Relaxed surfaces of Sm2Sc2SiSnO (C2/m)

Miller indices refer to the conventional cell with roughly a = 16.8 Å, b = 4.3 Å, c = 8.7 Å, beta = 105.3°. A slab's termination, or an adsorbate's site, needn't be the most stable one. Unless it was free, the lattice is the bulk crystal's, which may come from another functional.

A (100) slab (2 O, 4 Sc, 2 Si, 4 Sm and 2 Sn atoms, net moment 1.9 μB), relaxed in RPBE:
14
Lattice="4.3485 0 0 0 8.7633 0 0 0 21.1958" pbc="T T F"
Sm 0 0.091 7.997
Sm 0 4.064 7.997
Sn 2.174 6.459 8.243
Si 2.174 2.077 8.707
Sc 0 6.459 10.537
O 0 4.268 10.598
Sc 2.174 4.268 10.598
O 0 8.65 10.598
Sc 2.174 8.65 10.598
Sc 0 2.077 10.659
Si 2.174 6.459 12.489
Sn 2.174 2.077 12.952
Sm 0 4.473 13.199
Sm 0 8.445 13.199

A (100) slab with N added as an adsorbate (1 N, 4 O, 8 Sc, 4 Si, 8 Sm and 4 Sn atoms), relaxed in RPBE with the first 20 atoms held:
29
Lattice="8.697 0 0 0 8.7633 0 0 0 21.1958" pbc="T T F"
Sm 0 0.091 6.747
Sm 4.348 0.091 6.747
Sm 0 4.064 6.747
Sm 4.348 4.064 6.747
Sn 2.174 6.459 6.993
Sn 6.523 6.459 6.993
Si 2.174 2.077 7.457
Si 6.523 2.077 7.457
O 0 4.268 9.348
Sc 2.174 4.268 9.348
O 4.348 4.268 9.348
Sc 6.523 4.268 9.348
Sc 0 6.459 9.287
Sc 4.348 6.459 9.287
O 0 8.65 9.348
Sc 2.174 8.65 9.348
O 4.348 8.65 9.348
Sc 6.523 8.65 9.348
Sc 0 2.077 9.409
Sc 4.348 2.077 9.409
Si 2.19 6.459 11.116
Si 6.527 6.459 11.251
Sn 2.173 2.077 11.699
Sn 6.543 2.077 11.709
Sm 4.355 4.459 11.979
Sm 4.355 8.46 11.979
Sm 0.192 4.656 12.147
Sm 0.192 8.262 12.147
N 1.482 6.459 12.801
